Relaxed point defects in Cu2InGaO4 (P-3m1)

Each is one defect in a periodic cell, named by the atoms that it adds and removes. Nearby atoms may have rearranged, and its site needn't be the most stable one. Unless it was free, the lattice is the bulk crystal's, which may come from another functional.

O in place of one Ga atom (Cu24Ga11In12O49, charge -3, atomic moments summing to 2 μB), loosely relaxed in r2SCAN:
96
Lattice="9.3979 5.4259 0 0 10.8517 0 0 0 11.5477" pbc="T T T"
In 4.683 8.126 0.096
In 9.387 10.838 0.093
In 4.682 13.547 0.104
In 9.382 16.264 0.464
O 6.27 7.205 1.146
O 3.092 12.63 1.147
O 9.382 12.672 1.145
O 1.584 4.496 1.157
O 4.679 4.542 1.156
O 3.093 7.197 1.159
O 9.389 7.432 1.168
O 1.738 9.83 1.168
O 7.787 9.927 1.157
O 4.691 9.968 1.156
O 6.28 12.623 1.158
O 7.629 15.251 1.164
O 9.379 16.261 2.775
Cu 3.135 1.812 2.987
Cu 0.011 1.894 3.041
Cu 1.589 4.496 3.003
Cu 4.707 4.555 3.003
Cu 3.101 7.214 3.005
Cu 6.225 7.232 2.986
Cu 1.651 9.902 3.04
Cu 7.803 9.946 3.004
Cu 4.681 9.986 3.003
Cu 6.309 12.649 3.004
Cu 9.38 12.626 2.986
Cu 7.715 15.299 3.038
O 3.16 1.831 4.807
O 0.007 2.15 4.826
O 7.546 4.359 4.834
O 4.671 4.528 4.832
O 1.587 4.556 4.832
O 0.002 7.211 4.806
O 3.15 7.215 4.834
O 6.241 7.255 4.806
O 1.855 9.791 4.83
O 4.733 9.957 4.832
O 7.82 9.982 4.833
O 6.253 12.639 4.832
Ga 1.546 2.675 5.839
Ga 4.698 2.718 5.772
Ga 0.005 5.441 5.774
Ga 3.137 5.432 5.78
Ga 6.319 5.435 5.84
Ga 4.71 8.144 5.774
Ga 7.859 8.1 5.835
Ga 1.543 8.188 5.836
Ga 3.085 10.861 5.839
Ga 6.269 10.858 5.78
Ga 7.863 13.611 5.841
O 3.144 3.651 6.734
O 1.59 6.315 6.735
O 4.674 6.332 6.735
O 6.263 9.076 6.735
O 7.816 11.74 6.736
O 4.731 11.757 6.734
O 6.193 3.579 6.792
O 0.004 3.713 6.79
O 3.213 9.006 6.788
O 1.847 1.071 6.872
O 7.563 6.496 6.867
O 0.006 8.73 6.87
Cu 1.55 0.895 8.645
Cu 3.177 3.607 8.569
Cu 1.536 6.294 8.569
Cu 7.834 6.333 8.647
Cu 4.67 6.372 8.569
Cu 0.002 9.04 8.65
Cu 3.244 8.965 8.594
Cu 6.224 9.029 8.57
Cu 9.386 9.176 8.596
Cu 7.852 11.712 8.569
Cu 4.715 11.803 8.569
Cu 6.131 14.387 8.596
O 3.149 3.594 10.42
O 1.531 6.297 10.419
O 4.674 6.347 10.418
O 3.174 8.995 10.418
O 6.225 9.018 10.421
O 9.38 9.094 10.42
O 7.84 11.719 10.418
O 4.693 11.774 10.418
O 6.19 14.418 10.42
O 7.916 6.262 10.508
O 1.453 11.684 10.506
O 9.386 14.568 10.51
In 1.55 2.698 11.485
In 3.117 5.413 11.541
In 6.253 5.413 11.482
In 1.553 8.126 11.494
In 7.82 8.121 11.499
In 3.118 10.835 11.484
In 6.25 10.838 11.539
In 7.818 13.551 11.484

O in place of one Ga atom (Cu24Ga11In12O49, charge -2, atomic moments summing to 1 μB), loosely relaxed in r2SCAN:
96
Lattice="9.3979 5.4259 0 0 10.8517 0 0 0 11.5477" pbc="T T T"
In 4.684 8.125 0.088
In 9.383 10.836 0.085
In 4.685 13.548 0.091
In 9.37 16.255 0.404
O 9.376 12.672 1.148
O 1.579 4.49 1.161
O 4.683 4.538 1.159
O 3.092 7.203 1.165
O 6.269 7.2 1.152
O 9.396 7.392 1.184
O 1.706 9.855 1.182
O 7.788 9.923 1.166
O 4.681 9.966 1.162
O 3.095 12.631 1.152
O 6.281 12.627 1.16
O 7.637 15.25 1.17
O 9.317 5.38 2.81
Cu 3.152 1.821 2.988
Cu 1.597 4.501 3.004
Cu 4.709 4.553 3.002
Cu 3.105 7.211 3.007
Cu 6.215 7.238 2.989
Cu 1.615 9.937 3.048
Cu 4.683 9.989 3.005
Cu 7.797 9.954 3.008
Cu 9.378 12.614 2.986
Cu 6.316 12.651 3.002
Cu 7.687 15.281 3.033
Cu 0.019 1.844 3.051
O 3.169 1.836 4.804
O 0.017 2.158 4.813
O 7.541 4.355 4.814
O 4.679 4.536 4.828
O 1.593 4.554 4.831
O 0.004 7.213 4.803
O 3.147 7.222 4.834
O 6.244 7.257 4.805
O 1.862 9.8 4.817
O 4.732 9.963 4.832
O 7.823 9.977 4.834
O 6.264 12.642 4.826
Ga 1.562 2.683 5.847
Ga 4.709 2.724 5.774
Ga 0.01 5.438 5.778
Ga 3.139 5.437 5.786
Ga 6.318 5.444 5.845
Ga 4.709 8.15 5.779
Ga 7.858 8.104 5.842
Ga 1.547 8.185 5.84
Ga 3.097 10.87 5.845
Ga 6.273 10.859 5.786
Ga 7.871 13.605 5.846
O 3.159 3.655 6.736
O 1.589 6.313 6.739
O 4.675 6.338 6.734
O 6.261 9.077 6.737
O 7.823 11.738 6.734
O 4.741 11.767 6.735
O 6.213 3.589 6.783
O 0.009 3.701 6.787
O 3.205 9.016 6.785
O 1.85 1.073 6.865
O 7.576 6.491 6.857
O 0.011 8.743 6.858
Cu 3.185 3.606 8.571
Cu 1.534 6.295 8.573
Cu 7.833 6.331 8.64
Cu 4.668 6.377 8.568
Cu 0.007 9.047 8.639
Cu 3.228 8.973 8.596
Cu 6.222 9.026 8.573
Cu 9.386 9.161 8.598
Cu 1.557 11.746 8.638
Cu 7.854 11.704 8.567
Cu 4.719 11.81 8.57
Cu 6.14 14.393 8.589
O 3.148 3.595 10.421
O 1.529 6.299 10.423
O 4.669 6.347 10.417
O 3.161 8.999 10.425
O 6.226 9.016 10.425
O 9.378 9.08 10.427
O 7.835 11.711 10.415
O 4.692 11.771 10.419
O 6.194 14.423 10.415
O 7.907 6.267 10.504
O 1.455 11.685 10.498
O 9.384 14.558 10.501
In 1.552 2.693 11.487
In 3.116 5.412 11.542
In 6.246 5.413 11.476
In 1.548 8.128 11.504
In 7.818 8.12 11.511
In 3.114 10.839 11.485
In 6.247 10.834 11.54
In 7.815 13.544 11.473

O in place of one In atom (Cu24Ga12In11O49, charge -1, atomic moments summing to 2.1 μB), loosely relaxed in r2SCAN:
96
Lattice="9.3979 5.4259 0 0 10.8517 0 0 0 11.5477" pbc="T T T"
In 7.902 8.04 0.043
In 4.692 8.141 0.014
In 1.512 8.252 0.023
In 9.387 10.851 0.02
In 4.7 2.716 0.054
O 8.317 4.866 0.656
O 1.572 4.508 1.129
O 4.695 4.579 1.103
O 3.102 7.23 1.131
O 6.242 7.199 1.146
O 7.81 9.931 1.138
O 4.682 9.966 1.13
O 6.301 12.619 1.107
O 9.355 12.67 1.147
O 3.143 1.822 1.166
O 1.685 9.901 1.25
O 0.04 1.961 1.251
O 7.279 15.007 1.516
Cu 4.725 4.584 2.944
Cu 6.33 12.654 2.947
Cu 3.124 1.81 2.983
Cu 0.079 2.005 3.014
Cu 1.564 4.464 2.959
Cu 6.223 7.207 2.968
Cu 3.131 7.259 2.96
Cu 1.736 9.898 3.015
Cu 7.854 9.941 2.964
Cu 4.66 9.963 2.96
Cu 9.351 12.675 2.971
Cu 7.672 15.185 3.205
O 0.043 1.84 4.846
O 1.591 4.531 4.813
O 4.717 4.538 4.806
O 0.018 7.228 4.815
O 3.152 7.241 4.813
O 6.271 7.252 4.81
O 1.612 9.964 4.849
O 4.724 9.96 4.814
O 7.851 9.958 4.815
O 3.165 12.674 4.825
O 6.294 12.661 4.809
O 7.874 15.389 4.966
Ga 4.722 13.573 5.75
Ga 1.6 2.732 5.777
Ga 0.03 5.435 5.763
Ga 3.152 5.434 5.767
Ga 6.27 5.445 5.787
Ga 1.605 8.139 5.757
Ga 4.725 8.153 5.763
Ga 7.853 8.166 5.751
Ga 0.048 10.874 5.801
Ga 3.17 10.863 5.777
Ga 6.282 10.858 5.77
Ga 7.853 13.551 5.804
O 0.026 3.648 6.72
O 3.158 3.63 6.72
O 1.589 6.336 6.724
O 4.718 6.342 6.713
O 7.848 6.388 6.685
O 0.06 9.019 6.692
O 3.177 9.043 6.719
O 6.29 9.054 6.725
O 1.606 11.774 6.718
O 4.724 11.765 6.724
O 7.854 11.756 6.718
O 6.256 14.459 6.723
Cu 7.708 6.581 8.492
Cu 0.133 8.812 8.498
Cu 1.693 0.979 8.554
Cu 3.155 3.557 8.575
Cu 6.178 3.568 8.556
Cu 1.525 6.395 8.583
Cu 4.715 6.382 8.555
Cu 3.16 9.019 8.564
Cu 6.308 8.968 8.584
Cu 9.386 9.064 8.565
Cu 7.89 11.743 8.559
Cu 4.656 11.806 8.578
O 7.697 6.487 10.236
O 0.053 8.869 10.245
O 1.604 0.932 10.323
O 3.127 3.599 10.403
O 6.227 3.599 10.377
O 4.67 6.342 10.374
O 1.551 6.352 10.416
O 3.158 9.032 10.384
O 6.282 9.024 10.418
O 9.392 9.079 10.383
O 7.824 11.734 10.377
O 4.669 11.763 10.408
In 6.342 5.453 11.426
In 7.89 13.63 11.43
In 1.516 2.622 11.518
In 3.115 5.425 11.519
In 6.252 10.839 11.515
In 3.012 10.859 11.533

O in place of one In atom (Cu24Ga12In11O49, charge -3), loosely relaxed in r2SCAN:
96
Lattice="9.3979 5.4259 0 0 10.8517 0 0 0 11.5477" pbc="T T T"
In 3.107 5.44 0.045
In 1.508 8.257 0.026
In 3.013 10.868 0.028
In 6.253 10.891 0.046
In 6.36 5.423 0.103
In 7.894 8.08 0.107
O 1.553 4.517 1.138
O 3.123 7.274 1.143
O 4.672 9.957 1.145
O 6.275 12.695 1.141
O 3.161 1.844 1.173
O 4.679 4.533 1.168
O 6.22 7.273 1.167
O 1.61 9.937 1.225
O 7.82 9.979 1.172
O 9.394 12.639 1.169
O 0.051 2.007 1.307
O 7.696 15.256 1.304
Cu 3.167 1.832 2.995
Cu 1.552 4.459 2.975
Cu 4.723 4.466 2.991
Cu 3.164 7.277 2.975
Cu 6.193 7.275 2.992
Cu 1.687 9.88 3
Cu 4.68 9.9 2.977
Cu 7.892 9.954 2.994
Cu 9.395 12.621 2.992
Cu 6.311 12.706 2.977
Cu 0.132 1.984 3.061
Cu 7.739 15.17 3.057
O 1.617 4.487 4.838
O 4.734 4.481 4.838
O 0.045 7.17 4.841
O 3.173 7.195 4.832
O 6.268 7.219 4.83
O 1.634 9.898 4.84
O 4.745 9.913 4.834
O 7.875 9.915 4.841
O 3.199 12.635 4.843
O 6.309 12.616 4.839
O 0.085 1.799 4.871
O 7.871 15.284 4.867
Ga 6.295 5.37 5.746
Ga 0.075 10.794 5.746
Ga 1.624 2.681 5.8
Ga 0.051 5.388 5.789
Ga 3.174 5.39 5.783
Ga 1.615 8.092 5.776
Ga 4.737 8.102 5.8
Ga 7.882 8.117 5.75
Ga 3.188 10.814 5.778
Ga 6.309 10.815 5.783
Ga 4.744 13.519 5.791
Ga 7.878 13.514 5.795
O 7.895 6.276 6.569
O 0.041 3.601 6.738
O 3.177 3.585 6.741
O 1.617 6.293 6.738
O 4.738 6.282 6.738
O 0.063 8.99 6.704
O 3.186 9.001 6.727
O 6.315 9.014 6.74
O 1.632 11.708 6.704
O 4.748 11.712 6.738
O 7.873 11.719 6.739
O 6.289 14.422 6.736
Cu 7.606 6.441 8.316
Cu 0.059 8.902 8.541
Cu 1.719 11.773 8.54
Cu 3.148 3.601 8.595
Cu 6.251 3.642 8.582
Cu 4.713 6.252 8.605
Cu 1.585 6.352 8.594
Cu 3.142 9.041 8.57
Cu 6.34 9.072 8.606
Cu 9.374 9.05 8.583
Cu 4.691 11.726 8.594
Cu 7.855 11.752 8.593
O 7.17 6.725 9.978
O 0.02 8.914 10.312
O 1.706 11.828 10.311
O 3.104 3.638 10.426
O 6.24 3.665 10.405
O 4.664 6.287 10.45
O 1.568 6.36 10.427
O 3.147 9.051 10.389
O 9.357 9.062 10.406
O 4.688 11.757 10.426
O 7.81 11.794 10.424
O 6.298 9.116 10.451
O 8.287 6.087 10.85
In 1.504 2.615 11.534
In 4.694 2.727 11.542
In 4.701 8.152 11.496
In 9.387 10.867 11.543
In 7.895 13.689 11.535

O in place of one In atom (Cu24Ga12In11O49, charge -2, atomic moments summing to 1 μB), loosely relaxed in r2SCAN:
96
Lattice="9.3979 5.4259 0 0 10.8517 0 0 0 11.5477" pbc="T T T"
In 7.898 8.031 0.039
In 4.689 8.138 0.014
In 1.504 8.251 0.024
In 9.389 10.853 0.018
In 4.699 2.713 0.056
O 8.305 4.838 0.662
O 1.57 4.505 1.125
O 4.684 4.58 1.1
O 3.101 7.228 1.128
O 6.236 7.2 1.147
O 7.807 9.931 1.131
O 4.68 9.965 1.125
O 6.299 12.616 1.105
O 9.35 12.665 1.148
O 3.144 1.822 1.164
O 0.029 1.959 1.248
O 1.691 9.896 1.244
O 7.245 15.006 1.533
Cu 4.717 4.589 2.944
Cu 6.334 12.643 2.947
Cu 3.129 1.813 2.983
Cu 0.071 1.974 3.016
Cu 1.572 4.471 2.957
Cu 6.227 7.206 2.97
Cu 3.14 7.253 2.959
Cu 1.715 9.916 3.013
Cu 7.849 9.948 2.96
Cu 4.667 9.971 2.958
Cu 9.348 12.672 2.972
Cu 7.654 15.203 3.215
O 1.597 4.532 4.814
O 4.721 4.543 4.809
O 0.02 7.227 4.817
O 3.158 7.242 4.813
O 6.273 7.254 4.814
O 1.616 9.966 4.85
O 4.729 9.964 4.815
O 7.855 9.962 4.813
O 3.172 12.679 4.827
O 6.299 12.662 4.812
O 0.045 1.837 4.851
O 7.877 15.392 4.973
Ga 7.858 8.168 5.749
Ga 1.603 2.734 5.777
Ga 0.034 5.435 5.761
Ga 3.155 5.436 5.767
Ga 6.275 5.447 5.79
Ga 1.607 8.142 5.753
Ga 4.728 8.157 5.762
Ga 0.056 10.878 5.804
Ga 3.173 10.866 5.775
Ga 6.288 10.859 5.769
Ga 4.726 13.575 5.752
Ga 7.86 13.554 5.804
O 3.162 3.634 6.72
O 0.029 3.653 6.717
O 1.596 6.339 6.719
O 4.722 6.344 6.713
O 7.851 6.39 6.683
O 0.064 9.022 6.686
O 3.182 9.044 6.715
O 6.294 9.057 6.722
O 1.614 11.779 6.714
O 4.731 11.766 6.722
O 7.858 11.758 6.718
O 6.257 14.46 6.724
Cu 7.718 6.567 8.49
Cu 0.127 8.821 8.492
Cu 1.677 0.971 8.552
Cu 3.162 3.568 8.576
Cu 1.534 6.39 8.58
Cu 4.713 6.379 8.557
Cu 3.158 9.017 8.562
Cu 6.313 8.977 8.583
Cu 9.381 9.067 8.564
Cu 7.885 11.745 8.561
Cu 4.666 11.806 8.578
Cu 6.183 14.42 8.559
O 7.688 6.485 10.236
O 0.051 8.858 10.242
O 1.597 0.928 10.325
O 3.126 3.597 10.407
O 6.223 3.598 10.381
O 4.671 6.338 10.377
O 1.551 6.35 10.416
O 3.157 9.026 10.383
O 6.278 9.025 10.419
O 9.386 9.08 10.385
O 7.819 11.736 10.38
O 4.667 11.762 10.409
In 6.35 5.452 11.435
In 7.892 13.637 11.437
In 1.51 2.612 11.519
In 3.108 5.426 11.515
In 6.247 10.839 11.514
In 3.003 10.86 11.529

Cu in place of one O atom (Cu25Ga12In12O47, charge +1), loosely relaxed in r2SCAN:
96
Lattice="9.3979 5.4259 0 0 10.8517 0 0 0 11.5477" pbc="T T T"
In 3.12 5.373 0.031
In 6.253 5.397 0.031
In 3.146 10.821 0.037
In 6.277 10.805 0.031
In 1.569 8.109 0.069
In 7.828 13.536 0.075
In 1.479 2.608 0.283
In 7.918 8.036 0.287
O 7.985 4.62 1.043
O 1.412 10.042 1.038
O 3.158 7.222 1.15
O 6.233 12.656 1.15
O 1.528 4.544 1.196
O 4.709 4.458 1.153
O 0.001 7.189 1.152
O 6.205 7.179 1.19
O 4.69 9.885 1.158
O 7.864 9.977 1.197
O 3.194 12.61 1.188
Cu 0.002 0.638 1.572
Cu 7.852 4.534 2.91
Cu 9.365 7.9 2.94
Cu 1.543 9.954 2.908
Cu 4.705 4.476 2.993
Cu 1.494 4.581 3.024
Cu 0.003 7.186 2.983
Cu 6.192 7.247 3.017
Cu 3.177 7.261 2.987
Cu 4.698 9.907 2.998
Cu 7.894 10.014 3.025
Cu 3.232 12.675 3.016
Cu 6.206 12.698 2.987
O 0.001 1.907 4.786
O 3.158 1.866 4.845
O 4.689 4.55 4.837
O 7.823 4.569 4.756
O 0.002 7.242 4.813
O 3.14 7.271 4.827
O 6.249 7.292 4.846
O 1.58 9.993 4.755
O 4.715 9.976 4.84
O 6.261 12.698 4.828
O 1.56 4.568 4.86
O 7.839 9.996 4.862
Ga 0.004 0.059 5.699
Ga 1.573 8.178 5.728
Ga 7.831 13.604 5.727
Ga 1.565 2.763 5.781
Ga 4.703 2.754 5.816
Ga 0.003 5.465 5.837
Ga 3.138 5.466 5.803
Ga 6.26 5.466 5.754
Ga 4.701 8.18 5.814
Ga 7.838 8.189 5.787
Ga 3.145 10.891 5.753
Ga 6.264 10.893 5.808
O 0.004 9.087 6.639
O 1.567 0.938 6.67
O 6.293 3.669 6.718
O 1.574 6.386 6.737
O 4.7 6.364 6.738
O 7.839 6.363 6.673
O 3.111 9.093 6.719
O 4.703 11.789 6.741
O 7.831 11.814 6.738
O 0.002 3.646 6.782
O 3.128 3.657 6.773
O 6.275 9.081 6.777
Cu 9.396 14.247 8.448
Cu 1.737 1.054 8.494
Cu 7.67 6.478 8.497
Cu 0.003 3.529 8.638
Cu 3.016 3.594 8.631
Cu 4.698 6.303 8.575
Cu 1.608 6.379 8.579
Cu 6.375 9.02 8.636
Cu 3.08 9.064 8.566
Cu 4.698 11.721 8.576
Cu 7.793 11.811 8.579
Cu 6.331 14.492 8.564
O 7.685 6.414 10.332
O 1.716 11.836 10.33
O 9.396 14.214 10.285
O 1.591 6.319 10.416
O 4.679 6.265 10.41
O 3.094 9.031 10.414
O 4.717 11.687 10.41
O 7.804 11.749 10.417
O 6.308 14.457 10.41
O 3.012 3.545 10.485
O 9.396 8.921 10.488
O 6.383 8.97 10.492
In 0.001 10.777 10.6
In 4.719 8.107 11.478
In 9.394 10.816 11.455
In 4.677 13.535 11.468

Cu in place of one Ga atom (Cu25Ga11In12O48, charge -1, atomic moments summing to 1 μB), loosely relaxed in r2SCAN:
96
Lattice="9.3979 5.4259 0 0 10.8517 0 0 0 11.5477" pbc="T T T"
In 4.707 2.719 0
In 0.009 5.426 -0.001
In 3.146 5.425 0
In 6.274 5.425 0.015
In 1.58 8.146 0
In 0.016 10.854 -0.001
In 6.275 10.859 0
In 7.839 13.572 0.018
O 0.015 1.815 1.127
O 3.137 1.811 1.126
O 1.58 4.517 1.132
O 4.708 4.522 1.15
O 0.015 7.234 1.138
O 3.143 7.236 1.141
O 6.275 7.245 1.134
O 1.581 9.957 1.138
O 4.702 9.959 1.133
O 7.839 9.953 1.141
O 6.271 12.666 1.149
O 7.849 4.532 1.172
Cu 3.145 1.818 2.967
Cu 1.574 4.52 2.976
Cu 4.714 4.522 2.992
Cu 0.001 7.199 2.975
Cu 3.135 7.228 2.984
Cu 6.239 7.252 2.973
Cu 9.393 7.343 2.968
Cu 1.645 9.894 2.981
Cu 4.699 9.952 2.976
Cu 7.826 9.953 2.984
Cu 6.275 12.674 2.992
Cu 7.826 15.368 3.029
O 3.144 1.817 4.8
O 1.574 4.531 4.813
O 4.7 4.519 4.829
O 3.137 7.21 4.822
O 6.222 7.249 4.801
O 9.371 7.425 4.784
O 1.691 9.841 4.8
O 4.703 9.951 4.814
O 7.808 9.969 4.822
O 9.388 12.614 4.802
O 6.262 12.663 4.828
O 7.818 15.362 4.867
Ga 1.538 2.707 5.749
Ga 3.129 5.417 5.773
Ga 6.275 5.436 5.79
Cu 9.392 5.424 5.77
Ga 1.563 8.123 5.776
Ga 4.692 8.135 5.772
Ga 7.822 8.145 5.767
Ga 3.11 10.834 5.753
Ga 9.391 10.848 5.772
Ga 6.254 10.854 5.773
Ga 4.692 13.559 5.773
Ga 7.845 13.564 5.794
O 1.567 0.91 6.674
O 3.122 3.605 6.715
O 6.24 3.602 6.745
O 1.577 6.301 6.727
O 4.68 6.32 6.729
O 7.693 6.428 6.747
O 3.161 9.02 6.741
O 6.248 9.061 6.722
O 9.392 9.083 6.74
O 7.812 11.738 6.73
O 4.683 11.751 6.719
O 0.013 8.846 6.758
Cu 1.572 0.91 8.512
Cu 3.13 3.606 8.552
Cu 0.003 3.657 8.566
Cu 1.577 6.325 8.564
Cu 4.701 6.326 8.567
Cu 7.758 6.382 8.565
Cu 0.008 8.939 8.573
Cu 3.164 9.027 8.568
Cu 6.268 9.053 8.559
Cu 4.688 11.757 8.556
Cu 7.83 11.756 8.569
Cu 6.253 14.46 8.577
O 1.57 0.905 10.367
O 0.009 3.627 10.402
O 3.149 3.621 10.394
O 1.579 6.335 10.407
O 4.714 6.33 10.41
O 7.839 6.33 10.41
O 0.004 9.046 10.414
O 3.144 9.045 10.405
O 6.273 9.051 10.402
O 4.711 11.764 10.399
O 7.841 11.768 10.411
O 6.279 14.474 10.418
In 1.577 2.714 11.523
In 4.704 8.145 11.545
In 7.842 8.151 11.541
In 3.134 10.858 11.528

Cu in place of one In atom (Cu25Ga12In11O48, charge -1, atomic moments summing to 1 μB), loosely relaxed in r2SCAN:
96
Lattice="9.3979 5.4259 0 0 10.8517 0 0 0 11.5477" pbc="T T T"
In 0.004 5.424 -0.001
In 3.139 5.428 0.001
In 6.34 5.414 0.029
In 7.88 8.079 0.022
In 6.269 10.847 0.002
In 4.704 13.564 0.002
In 7.866 13.617 0.007
O 1.573 4.502 1.132
O 4.708 4.532 1.145
O 0.013 7.22 1.147
O 3.108 7.26 1.129
O 7.833 9.928 1.143
O 1.447 10.021 1.089
O 4.665 9.957 1.127
O 3.151 12.659 1.143
O 6.282 12.659 1.138
O 0.018 1.76 1.155
O 6.257 7.242 1.158
O 7.847 15.366 1.182
Cu 1.464 10.007 2.931
Cu 0.004 1.776 2.975
Cu 3.133 1.808 2.975
Cu 1.564 4.51 2.97
Cu 4.708 4.527 2.983
Cu 0.001 7.238 2.98
Cu 3.124 7.244 2.967
Cu 6.274 7.229 2.994
Cu 4.685 9.95 2.966
Cu 7.833 9.938 2.98
Cu 6.276 12.669 2.976
Cu 7.828 15.368 2.995
O 3.132 1.813 4.819
O 1.562 4.522 4.819
O 4.696 4.525 4.831
O 7.823 4.527 4.843
O 3.133 7.233 4.816
O 6.267 7.232 4.841
O 9.387 7.236 4.827
O 4.7 9.946 4.814
O 7.826 9.949 4.828
O 1.556 9.95 4.791
O 6.264 12.664 4.824
O 9.393 12.661 4.825
Ga 1.563 2.712 5.768
Ga 4.695 2.714 5.774
Ga 3.129 5.426 5.774
Ga 6.266 5.427 5.793
Ga 9.395 5.427 5.773
Ga 1.563 8.144 5.76
Ga 4.696 8.14 5.774
Ga 7.831 8.137 5.786
Ga 3.128 10.852 5.755
Ga 6.263 10.854 5.774
Ga 9.394 10.854 5.774
Ga 7.83 13.568 5.78
O 0 3.619 6.722
O 3.128 3.616 6.725
O 6.26 3.614 6.73
O 1.566 6.331 6.719
O 4.693 6.333 6.733
O 0.007 9.045 6.719
O 3.125 9.048 6.705
O 6.26 9.047 6.731
O 1.569 11.753 6.704
O 4.696 11.754 6.718
O 7.83 11.758 6.729
O 7.836 6.331 6.756
Cu 1.572 0.907 8.552
Cu 0.001 3.613 8.567
Cu 3.127 3.609 8.574
Cu 6.264 3.616 8.574
Cu 1.57 6.339 8.567
Cu 4.715 6.322 8.582
Cu 7.937 6.271 8.615
Cu 3.123 9.049 8.552
Cu 6.281 9.036 8.58
Cu 0.002 9.075 8.571
Cu 4.694 11.75 8.567
Cu 7.835 11.766 8.578
O 1.564 0.907 10.365
O -0.001 3.628 10.4
O 3.127 3.616 10.412
O 6.258 3.614 10.406
O 1.576 6.346 10.405
O 4.745 6.314 10.42
O 3.151 9.032 10.387
O 6.303 9.015 10.419
O 4.701 11.744 10.404
O 7.834 11.773 10.416
O 9.393 14.512 10.392
O 7.963 6.253 10.457
In 1.544 2.658 11.54
In 4.703 8.137 11.545
In 1.532 8.194 11.527
Cu 0.006 10.85 11.546
In 3.072 10.858 11.519

Ga in place of one O atom (Cu24Ga13In12O47, charge +1), loosely relaxed in r2SCAN:
96
Lattice="9.3979 5.4259 0 0 10.8517 0 0 0 11.5477" pbc="T T T"
In 6.286 10.871 0.043
In 1.462 2.624 0.121
In 3.105 5.438 0.053
In 6.285 5.453 0.081
In 7.922 8.067 0.066
In 1.539 8.251 0.095
In 3.109 10.877 0.074
In 7.858 13.677 0.097
O 3.174 1.849 1.183
O 1.518 4.509 1.182
O 4.696 4.533 1.174
O 7.922 4.673 1.18
O 0 7.251 1.189
O 3.124 7.283 1.173
O 6.249 7.285 1.184
O 7.863 9.942 1.17
O 4.701 9.962 1.172
O 1.475 10.096 1.179
O 6.27 12.711 1.168
Cu 0.001 0.631 1.282
Cu 3.235 1.872 3.007
Cu 1.5 4.487 3.013
Cu 4.687 4.503 3.008
Cu 7.852 4.565 3
Cu 0.003 7.216 3.014
Cu 3.142 7.281 3.006
Cu 6.279 7.317 3.01
Ga 9.17 7.711 3.029
Cu 7.874 9.92 3.01
Cu 1.568 9.98 2.998
Cu 4.702 9.961 3.004
Cu 6.232 12.693 3.002
O 3.175 1.859 4.842
O 7.841 4.539 4.838
O 0.006 7.213 4.845
O 3.135 7.25 4.848
O 6.25 7.286 4.845
O 1.572 9.962 4.838
O 4.709 9.972 4.848
O 6.271 12.676 4.847
O 0.007 1.833 4.878
O 1.571 4.535 4.855
O 4.698 4.544 4.853
O 7.826 9.969 4.861
Ga 1.596 2.749 5.803
Ga 4.715 2.742 5.816
Ga 0.006 5.448 5.822
Ga 3.143 5.45 5.807
Ga 6.258 5.444 5.76
Ga 1.579 8.145 5.771
Ga 4.691 8.168 5.811
Ga 7.818 8.18 5.838
Ga 0.01 10.856 5.789
Ga 3.151 10.874 5.756
Ga 6.261 10.878 5.808
Ga 7.831 13.57 5.769
O 1.619 0.943 6.689
O 6.281 3.642 6.745
O 7.792 6.364 6.696
O 0.007 9.012 6.705
O 3.132 9.069 6.744
O 0.006 3.644 6.751
O 3.141 3.648 6.779
O 1.58 6.345 6.763
O 4.703 6.359 6.756
O 6.261 9.072 6.777
O 4.708 11.779 6.756
O 7.83 11.771 6.763
Cu 7.324 6.533 8.481
Cu 0.007 8.546 8.509
Cu 2.06 11.964 8.482
Cu 3.073 3.636 8.628
Cu 0.014 3.696 8.585
Cu 6.292 3.655 8.591
Cu 4.682 6.338 8.6
Cu 1.584 6.372 8.609
Cu 3.128 9.074 8.592
Cu 6.293 9.059 8.622
Cu 4.708 11.747 8.596
Cu 7.824 11.801 8.608
In 9.394 5.462 9.577
O 7.655 6.409 10.304
O 0.001 8.932 10.344
O 1.734 11.838 10.306
O 0.006 3.664 10.401
O 6.288 3.666 10.431
O 4.682 6.323 10.437
O 1.582 6.409 10.446
O 3.116 9.086 10.434
O 4.71 11.746 10.428
O 7.816 11.835 10.444
O 3.044 3.615 10.467
O 6.332 9.046 10.457
In 4.693 2.739 11.511
In 4.706 8.161 11.531
In 9.396 10.895 11.522
